Relaxed surfaces of NiPd2 (P-3m1)

Miller indices refer to the conventional cell with roughly a = 2.7 Å, c = 6.5 Å. A slab's termination, or an adsorbate's site, needn't be the most stable one. Unless it was free, the lattice is the bulk crystal's, which may come from another functional.

A (0001) slab with O added as an adsorbate (Ni14OPd28, net moment 1 μB), relaxed in RPBE with the first 21 atoms held:
43
Lattice="-1.3862 7.203 0 -6.9311 2.401 0 0 0 24.9835" pbc="T T F"
Pd -1.386 0.8 5.898
Pd -5.545 3.201 5.898
Pd -2.772 3.201 5.898
Pd -6.931 5.602 5.898
Pd -4.159 5.602 5.898
Pd -1.386 5.602 5.898
Pd -5.545 8.003 5.898
Ni 0 0 7.974
Ni -4.159 2.401 7.974
Ni -1.386 2.401 7.974
Ni -5.545 4.802 7.974
Ni -2.772 4.802 7.974
Ni -6.931 7.203 7.974
Ni -4.159 7.203 7.974
Pd -2.772 1.601 10.051
Pd -6.931 4.002 10.051
Pd -4.159 4.002 10.051
Pd -1.386 4.002 10.051
Pd -5.545 6.403 10.051
Pd -2.772 6.403 10.051
Pd -6.931 8.804 10.051
Pd -1.386 0.8 12.437
Pd -5.541 3.198 12.435
Pd -2.772 3.207 12.435
Pd -6.932 5.602 12.428
Pd -4.164 5.6 12.435
Pd -1.387 5.603 12.428
Pd -5.544 8.003 12.428
Ni -0.007 0.003 14.513
Ni -4.1 2.366 14.519
Ni -1.386 2.393 14.513
Ni -5.605 4.768 14.519
Ni -2.772 4.87 14.519
Ni -6.931 7.203 14.496
Ni -4.152 7.207 14.513
Pd -4.159 4.002 16.52
Pd -1.391 4.026 16.555
Pd -5.563 6.387 16.555
Pd -6.908 8.796 16.555
Pd -2.795 1.617 16.684
Pd -6.905 4.013 16.684
Pd -2.775 6.375 16.684
O -1.386 0.8 17.91

A (0001) slab with O added as an adsorbate (Ni14OPd28, net moment 0.5 μB), relaxed in RPBE with the first 21 atoms held:
43
Lattice="-1.3862 7.203 0 -6.9311 2.401 0 0 0 24.9835" pbc="T T F"
Pd -1.386 0.8 5.898
Pd -5.545 3.201 5.898
Pd -2.772 3.201 5.898
Pd -6.931 5.602 5.898
Pd -4.159 5.602 5.898
Pd -1.386 5.602 5.898
Pd -5.545 8.003 5.898
Ni 0 0 7.974
Ni -4.159 2.401 7.974
Ni -1.386 2.401 7.974
Ni -5.545 4.802 7.974
Ni -2.772 4.802 7.974
Ni -6.931 7.203 7.974
Ni -4.159 7.203 7.974
Pd -2.772 1.601 10.051
Pd -6.931 4.002 10.051
Pd -4.159 4.002 10.051
Pd -1.386 4.002 10.051
Pd -5.545 6.403 10.051
Pd -2.772 6.403 10.051
Pd -6.931 8.804 10.051
Pd -1.386 0.802 12.434
Pd -5.543 3.2 12.434
Pd -2.772 3.201 12.448
Pd -6.934 5.608 12.425
Pd -4.162 5.597 12.425
Pd -1.388 5.601 12.434
Pd -5.538 8.003 12.425
Ni 0 0 14.499
Ni -4.195 2.362 14.513
Ni -1.334 2.389 14.513
Ni -5.598 4.8 14.511
Ni -2.788 4.853 14.513
Ni -6.906 7.25 14.511
Ni -4.131 7.158 14.511
Pd -2.784 1.603 16.536
Pd -4.151 4.01 16.536
Pd -1.382 3.991 16.536
Pd -5.545 6.403 16.561
Pd -6.93 4.03 16.69
Pd -2.797 6.39 16.69
Pd -6.907 8.788 16.69
O 0 0 17.923

A (0001) slab with OH added as an adsorbate (HNi14OPd28, net moment 0.1 μB), relaxed in RPBE with the first 21 atoms held:
44
Lattice="-1.3862 7.203 0 -6.9311 2.401 0 0 0 24.9835" pbc="T T F"
Pd -1.386 0.8 5.898
Pd -5.545 3.201 5.898
Pd -2.772 3.201 5.898
Pd -6.931 5.602 5.898
Pd -4.159 5.602 5.898
Pd -1.386 5.602 5.898
Pd -5.545 8.003 5.898
Ni 0 0 7.974
Ni -4.159 2.401 7.974
Ni -1.386 2.401 7.974
Ni -5.545 4.802 7.974
Ni -2.772 4.802 7.974
Ni -6.931 7.203 7.974
Ni -4.159 7.203 7.974
Pd -2.772 1.601 10.051
Pd -6.931 4.002 10.051
Pd -4.159 4.002 10.051
Pd -1.386 4.002 10.051
Pd -5.545 6.403 10.051
Pd -2.772 6.403 10.051
Pd -6.931 8.804 10.051
Pd -1.381 0.805 12.439
Pd -5.546 3.201 12.441
Pd -2.782 3.205 12.441
Pd -6.934 5.608 12.432
Pd -4.159 5.608 12.419
Pd -1.384 5.6 12.435
Pd -5.534 8.005 12.438
Ni -4.212 2.364 14.544
Ni -1.4 2.41 14.499
Ni -5.535 4.822 14.496
Ni -2.796 4.844 14.51
Ni -6.904 7.242 14.515
Ni -4.101 7.161 14.536
Ni -1.384 7.179 14.519
Pd -6.929 4.039 16.54
Pd -1.385 3.985 16.532
Pd -2.786 1.61 16.559
Pd -4.157 4.015 16.563
Pd -5.532 6.413 16.569
Pd -2.762 6.427 16.668
Pd -6.939 8.827 16.672
O -1.387 6.214 18.391
H -1.388 7.05 18.891

A (0001) slab with OH added as an adsorbate (HNi14OPd28, net moment 0.2 μB), relaxed in RPBE with the first 21 atoms held:
44
Lattice="-1.3862 7.203 0 -6.9311 2.401 0 0 0 24.9835" pbc="T T F"
Pd -1.386 0.8 5.898
Pd -5.545 3.201 5.898
Pd -2.772 3.201 5.898
Pd -6.931 5.602 5.898
Pd -4.159 5.602 5.898
Pd -1.386 5.602 5.898
Pd -5.545 8.003 5.898
Ni 0 0 7.974
Ni -4.159 2.401 7.974
Ni -1.386 2.401 7.974
Ni -5.545 4.802 7.974
Ni -2.772 4.802 7.974
Ni -6.931 7.203 7.974
Ni -4.159 7.203 7.974
Pd -2.772 1.601 10.051
Pd -6.931 4.002 10.051
Pd -4.159 4.002 10.051
Pd -1.386 4.002 10.051
Pd -5.545 6.403 10.051
Pd -2.772 6.403 10.051
Pd -6.931 8.804 10.051
Pd -1.386 0.8 12.437
Pd -5.539 3.196 12.444
Pd -2.77 3.209 12.444
Pd -6.931 5.6 12.432
Pd -4.166 5.6 12.444
Pd -1.389 5.604 12.432
Pd -5.543 8.005 12.432
Ni -0.006 0.002 14.513
Ni -4.111 2.373 14.535
Ni -1.385 2.394 14.513
Ni -5.593 4.774 14.535
Ni -2.772 4.857 14.535
Ni -6.931 7.203 14.499
Ni -4.154 7.207 14.513
Pd -2.798 1.614 16.622
Pd -6.907 4.017 16.622
Pd -4.159 4.002 16.556
Pd -1.384 4.006 16.56
Pd -5.55 6.403 16.56
Pd -2.771 6.374 16.622
Pd -6.928 8.799 16.56
O -1.386 0.8 18.203
H -1.386 0.8 19.174
